Relaxed surfaces of TiHgGa2 (P4/mmm)

Miller indices refer to the conventional cell with roughly a = 4.2 Å, c = 4.0 Å. A slab's termination, or an adsorbate's site, needn't be the most stable one. Unless it was free, the lattice is the bulk crystal's, which may come from another functional.

A (111) slab (14 Ga, 7 Hg and 7 Ti atoms), relaxed in r2SCAN:
28
Lattice="5.7199 0 0 2.7296 5.0265 0 0 0 28.8038" pbc="T T F"
Hg 1.372 0.816 6.878
Ga 4.239 0.878 7.145
Ga 2.795 3.306 7.145
Ti 5.598 3.33 7.541
Hg 7.222 4.296 9.577
Ga 5.854 1.706 9.653
Ga 4.293 4.33 9.653
Ti 2.954 1.757 9.846
Ga 3.119 0.136 12.049
Ga 1.608 2.676 12.049
Hg 4.503 2.679 12.035
Ti 0.232 0.138 12.052
Hg 1.756 1.044 14.402
Ga 4.616 1.044 14.402
Ga 3.121 3.558 14.402
Ti 5.98 3.558 14.402
Ti 3.28 1.951 16.751
Ga 6.112 1.953 16.754
Ga 4.633 4.439 16.754
Hg 7.458 4.437 16.769
Ti 0.558 0.332 18.958
Ga 3.377 0.382 19.151
Ga 1.948 2.785 19.151
Hg 4.739 2.819 19.227
Ti 6.363 3.785 21.263
Ga 4.992 1.211 21.659
Ga 3.446 3.809 21.659
Hg 2.139 1.273 21.925

A (110) slab (20 Ga, 10 Hg and 10 Ti atoms), relaxed in r2SCAN:
40
Lattice="5.8487 0 0 0 7.9027 0 0 0 29.3218" pbc="T T F"
Ga 1.084 1.976 7.63
Ga 4.765 5.927 7.63
Hg 2.924 0 8.115
Hg 2.924 3.951 8.115
Ti 0 0 8.966
Ti 0 3.951 8.966
Ga 4.226 1.976 10.068
Ga 1.623 5.927 10.068
Ga 1.556 1.976 10.301
Ga 4.293 5.927 10.301
Hg 0 0 11.709
Ti 2.924 0 11.738
Hg 0 3.951 11.709
Ti 2.924 3.951 11.738
Ga 1.449 1.976 13.205
Ga 4.403 1.976 13.169
Ga 1.446 5.927 13.169
Ga 4.4 5.927 13.205
Ti 0 0 14.661
Hg 2.924 0 14.661
Ti 0 3.951 14.661
Hg 2.924 3.951 14.661
Ga 1.449 1.976 16.117
Ga 4.4 5.927 16.117
Ga 4.403 1.976 16.152
Ga 1.446 5.927 16.152
Hg 0 0 17.613
Ti 2.924 0 17.584
Hg 0 3.951 17.613
Ti 2.924 3.951 17.584
Ga 1.556 1.976 19.021
Ga 4.293 5.927 19.021
Ga 4.226 1.976 19.254
Ga 1.623 5.927 19.254
Ti 0 0 20.356
Ti 0 3.951 20.356
Hg 2.924 0 21.207
Hg 2.924 3.951 21.207
Ga 1.084 1.976 21.691
Ga 4.765 5.927 21.691

A (101) slab (24 Ga, 12 Hg and 12 Ti atoms), relaxed in r2SCAN:
48
Lattice="5.7199 0 0 0 8.2714 0 0 0 31.8418" pbc="T T F"
Ga 0.074 0 7.443
Ti 3.136 0 7.779
Hg 1.521 2.248 8.342
Hg 1.521 6.023 8.342
Ga 4.464 2.157 8.653
Ga 4.464 6.114 8.653
Ga 2.871 4.136 9.939
Ti 0.034 4.136 10.228
Ga 2.837 0 10.34
Ti 0.071 0 10.434
Ga 1.413 2.111 11.554
Hg 4.212 2.107 11.562
Ga 1.413 6.16 11.554
Hg 4.212 6.165 11.562
Ga 5.592 4.136 13.044
Ti 2.78 0 13.123
Ga 5.598 0 13.097
Ti 2.744 4.136 13.117
Hg 1.232 2.063 14.466
Ga 4.103 2.071 14.49
Hg 1.232 6.208 14.466
Ga 4.103 6.201 14.49
Ga 2.605 0 15.925
Ti 5.461 0 15.942
Ga 2.594 4.136 15.917
Ti 5.457 4.136 15.9
Ga 1.096 2.065 17.352
Hg 3.967 2.073 17.376
Ga 1.096 6.206 17.352
Hg 3.967 6.199 17.376
Ti 2.455 0 18.724
Ti 2.418 4.136 18.719
Ga 5.321 4.136 18.745
Ga 5.327 0 18.798
Hg 0.987 2.029 20.279
Ga 3.786 2.024 20.288
Hg 0.987 6.242 20.279
Ga 3.786 6.247 20.288
Ti 5.128 4.136 21.408
Ga 2.362 4.136 21.502
Ti 5.165 0 21.614
Ga 2.328 0 21.903
Ga 0.734 1.978 23.188
Ga 0.734 6.293 23.188
Hg 3.677 1.888 23.5
Hg 3.677 6.384 23.5
Ti 2.063 4.136 24.063
Ga 5.124 4.136 24.399

A (212) slab (32 Ga, 16 Hg and 16 Ti atoms), relaxed in r2SCAN:
64
Lattice="5.7199 0 0 -0.2606 17.5017 0 0 0 25.5017" pbc="T T F"
Hg 1.476 1.219 7.301
Ga 4.258 1.168 7.53
Ga 2.88 7.627 7.85
Ga 5.47 16.398 7.965
Hg 1.416 5.262 8.247
Ti 5.516 7.587 8.249
Hg 4.138 14.026 8.261
Ti 2.574 16.491 8.416
Ga 4.181 5.284 8.582
Ga 1.266 14.076 8.573
Ga -0.031 3.001 8.851
Ga 2.84 11.788 9.194
Ti 2.836 2.903 9.477
Hg 1.427 9.413 9.519
Ti -0.099 11.819 9.558
Ga 4.216 9.369 9.779
Hg 4.519 0.548 10.202
Ga 1.55 0.561 10.201
Ga 0.128 6.811 10.691
Ti 2.913 6.84 10.771
Ga 2.873 15.592 10.863
Ti -0.033 15.65 10.936
Hg 4.48 4.407 11.31
Ga 1.562 4.46 11.312
Hg 1.504 13.24 11.404
Ga 4.31 13.286 11.382
Ga 0.149 10.758 11.981
Ti 2.977 10.79 11.989
Ti 0.295 2.062 12.147
Ga 3.146 2.064 12.14
Ga 1.611 8.399 12.555
Hg 4.469 8.383 12.567
Hg 1.511 17.115 12.935
Ga 4.369 17.099 12.947
Ti 0.226 5.935 13.355
Ga 3.095 5.932 13.362
Ga 0.112 14.74 13.52
Ti 3.003 14.708 13.513
Ga 1.671 12.212 14.12
Hg 4.476 12.258 14.098
Ga 4.679 3.536 14.19
Hg 1.761 3.59 14.192
Ti 0.294 9.848 14.566
Ga 3.108 9.906 14.639
Ti 3.328 1.156 14.73
Ga 0.393 1.185 14.81
Hg 1.723 7.449 15.3
Ga 4.691 7.436 15.301
Ga 1.765 16.129 15.723
Ti 0.36 13.679 15.943
Ti 3.405 5.094 16.025
Hg 4.554 16.085 15.982
Ga 3.141 13.71 16.308
Ga 0.553 4.995 16.65
Ga 2.06 2.712 16.92
Ga 4.715 11.422 16.929
Ti 3.407 9.007 17.085
Hg 1.842 11.472 17.24
Ti 0.725 0.409 17.252
Hg 4.825 2.735 17.255
Ga 0.511 9.1 17.536
Ga 3.361 0.369 17.651
Ga 1.983 6.829 17.972
Hg 4.765 6.777 18.201
